Relaxed structures: Im-3m Fe(100) on Fm-3m MgS(100)

8 cells of Fe(100) on 5 of MgS(100), with [011] along [01-3]; the film is strained by +1.4% and +1.4% in the plane and −1.6% along its normal. The learned potential PET-MAD placed the film on the substrate, for up to three pairs of terminations. DFT then relaxed up to 6 Å on each side of the interface, with the rest of the substrate held and the rest of the film rigid, and the same atoms of each slab alone.

The interface (Fe72Mg35S35), relaxed in r2SCAN+rVV10:
142
Lattice="3.6629 7.3259 0 -7.3259 3.6629 0 0 0 43.2" pbc="T T F"
S -1.833 1.828 7.074
S -5.496 5.491 7.074
S -1.833 5.491 7.074
S 1.83 5.491 7.074
S -1.833 9.153 7.074
Mg -3.666 3.662 7.257
Mg -0.003 3.662 7.257
Mg -3.666 7.325 7.257
Mg -0.003 7.325 7.257
Mg 3.66 7.325 7.257
Mg -1.832 1.831 9.685
Mg -5.495 5.494 9.685
Mg -1.832 5.494 9.685
Mg 1.831 5.494 9.685
Mg -1.832 9.156 9.685
S -3.664 3.66 9.765
S -0.001 3.66 9.765
S -3.664 7.323 9.765
S -0.001 7.323 9.765
S -3.664 10.986 9.765
Mg 0 0 12.329
S -1.832 1.831 12.329
Mg -3.663 3.663 12.329
Mg 0 3.663 12.329
S -5.494 5.494 12.329
S -1.832 5.494 12.329
S 1.831 5.494 12.329
Mg -3.663 7.326 12.329
Mg 0 7.326 12.329
S -1.832 9.157 12.329
S 0 0 14.919
Mg -1.832 1.831 14.919
S -3.663 3.663 14.919
S 0 3.663 14.919
Mg -5.494 5.494 14.919
Mg -1.832 5.494 14.919
Mg 1.831 5.494 14.919
S -3.663 7.326 14.919
S 0 7.326 14.919
Mg -1.832 9.157 14.919
Mg 0 0 17.509
S -1.832 1.831 17.509
Mg -3.663 3.663 17.509
Mg 0 3.663 17.509
S -5.494 5.494 17.509
S -1.832 5.494 17.509
S 1.831 5.494 17.509
Mg -3.663 7.326 17.509
Mg 0 7.326 17.509
S -1.832 9.157 17.509
Mg -1.861 1.825 20.109
S 0.021 3.643 20.103
S -7.307 3.681 20.103
S -3.684 3.682 20.102
Mg -5.495 5.494 20.11
Mg -1.802 5.5 20.108
Mg 1.825 5.522 20.113
S -3.682 7.307 20.103
S 0 7.326 20.131
Mg -1.826 9.129 20.114
Mg -3.689 3.556 22.64
Mg 0.027 3.77 22.641
Mg -3.552 7.29 22.638
Mg 3.55 7.36 22.64
S -1.814 1.878 22.691
S -1.85 5.446 22.689
S 1.881 5.469 22.704
S -1.884 9.184 22.705
S -5.495 5.495 23.048
Mg -0.001 7.323 23.051
Fe -2.619 1.958 25.011
Fe -0.025 2.536 25.048
Fe -6.191 3.599 25.032
Fe -1.065 5.355 25.01
Fe 1.963 6.291 25.01
Fe -4.793 7.378 25.032
Fe -1.978 8.346 25.005
Fe -3.644 4.764 25.06
Fe -0.004 7.319 26.234
Fe -0.886 0.807 26.395
Fe -4.477 2.761 26.401
Fe -1.835 3.651 26.422
Fe 0.801 4.545 26.395
Fe -2.786 6.505 26.396
Fe -3.667 9.152 26.421
Fe -5.5 5.489 26.491
Fe -2.735 1.773 27.783
Fe -0.028 2.699 27.818
Fe -6.374 3.631 27.817
Fe -3.644 4.611 27.817
Fe -0.936 5.535 27.781
Fe 1.777 6.392 27.777
Fe -4.625 7.345 27.817
Fe -1.787 8.242 27.778
Fe -0.919 0.882 29.209
Fe -4.557 2.738 29.21
Fe -1.836 3.655 29.205
Fe 0.885 4.572 29.21
Fe -5.499 5.486 29.214
Fe -2.752 6.428 29.209
Fe -0.005 7.317 29.201
Fe -3.667 9.15 29.204
Fe -2.752 1.823 30.603
Fe -0.005 2.739 30.603
Fe -6.415 3.655 30.603
Fe -3.668 4.57 30.603
Fe -0.92 5.486 30.603
Fe 1.827 6.402 30.603
Fe -4.583 7.318 30.603
Fe -1.836 8.233 30.603
Fe -0.92 0.907 32.008
Fe -4.583 2.739 32.008
Fe -1.836 3.655 32.008
Fe 0.911 4.57 32.008
Fe -5.499 5.486 32.008
Fe -2.752 6.402 32.008
Fe -0.005 7.318 32.008
Fe -3.667 9.149 32.008
Fe -2.752 1.823 33.413
Fe -0.005 2.739 33.413
Fe -6.415 3.655 33.413
Fe -3.668 4.57 33.413
Fe -0.92 5.486 33.413
Fe 1.827 6.402 33.413
Fe -4.583 7.318 33.413
Fe -1.836 8.233 33.413
Fe -0.92 0.907 34.818
Fe -4.583 2.739 34.818
Fe -1.836 3.655 34.818
Fe 0.911 4.57 34.818
Fe -5.499 5.486 34.818
Fe -2.752 6.402 34.818
Fe -0.005 7.318 34.818
Fe -3.667 9.149 34.818
Fe -2.752 1.823 36.223
Fe -0.005 2.739 36.223
Fe -6.415 3.655 36.223
Fe -3.668 4.57 36.223
Fe -0.92 5.486 36.223
Fe 1.827 6.402 36.223
Fe -4.583 7.318 36.223
Fe -1.836 8.233 36.223

The strained slab of Im-3m Fe(100) alone (Fe72), relaxed in r2SCAN+rVV10:
72
Lattice="3.6629 7.3259 0 -7.3259 3.6629 0 0 0 25.6" pbc="T T F"
Fe -2.742 1.825 7.228
Fe 0.006 2.741 7.228
Fe -6.404 3.657 7.228
Fe -3.657 4.573 7.228
Fe -0.91 5.488 7.228
Fe 1.837 6.404 7.228
Fe -4.573 7.32 7.228
Fe -1.826 8.236 7.228
Fe -0.91 0.91 8.563
Fe -4.573 2.742 8.563
Fe -1.826 3.657 8.563
Fe 0.922 4.573 8.563
Fe -5.489 5.489 8.563
Fe -2.741 6.404 8.563
Fe 0.006 7.32 8.563
Fe -3.657 9.152 8.563
Fe -2.742 1.826 9.98
Fe 0.006 2.742 9.98
Fe -6.404 3.658 9.98
Fe -3.657 4.573 9.98
Fe -0.91 5.489 9.98
Fe 1.837 6.405 9.98
Fe -4.573 7.32 9.98
Fe -1.826 8.236 9.98
Fe -0.91 0.91 11.398
Fe -4.573 2.742 11.398
Fe -1.826 3.657 11.398
Fe 0.922 4.573 11.398
Fe -5.489 5.489 11.398
Fe -2.741 6.404 11.398
Fe 0.006 7.32 11.398
Fe -3.657 9.152 11.398
Fe -2.742 1.826 12.8
Fe 0.006 2.742 12.8
Fe -6.405 3.657 12.8
Fe -3.657 4.573 12.8
Fe -0.91 5.489 12.8
Fe 1.837 6.405 12.8
Fe -4.573 7.32 12.8
Fe -1.826 8.236 12.8
Fe -0.91 0.91 14.205
Fe -4.573 2.742 14.205
Fe -1.826 3.657 14.205
Fe 0.921 4.573 14.205
Fe -5.489 5.489 14.205
Fe -2.742 6.405 14.205
Fe 0.006 7.32 14.205
Fe -3.657 9.152 14.205
Fe -2.742 1.826 15.61
Fe 0.006 2.742 15.61
Fe -6.405 3.657 15.61
Fe -3.657 4.573 15.61
Fe -0.91 5.489 15.61
Fe 1.837 6.405 15.61
Fe -4.573 7.32 15.61
Fe -1.826 8.236 15.61
Fe -0.91 0.91 17.015
Fe -4.573 2.742 17.015
Fe -1.826 3.657 17.015
Fe 0.921 4.573 17.015
Fe -5.489 5.489 17.015
Fe -2.742 6.405 17.015
Fe 0.006 7.32 17.015
Fe -3.657 9.152 17.015
Fe -2.742 1.826 18.42
Fe 0.006 2.742 18.42
Fe -6.405 3.657 18.42
Fe -3.657 4.573 18.42
Fe -0.91 5.489 18.42
Fe 1.837 6.405 18.42
Fe -4.573 7.32 18.42
Fe -1.826 8.236 18.42
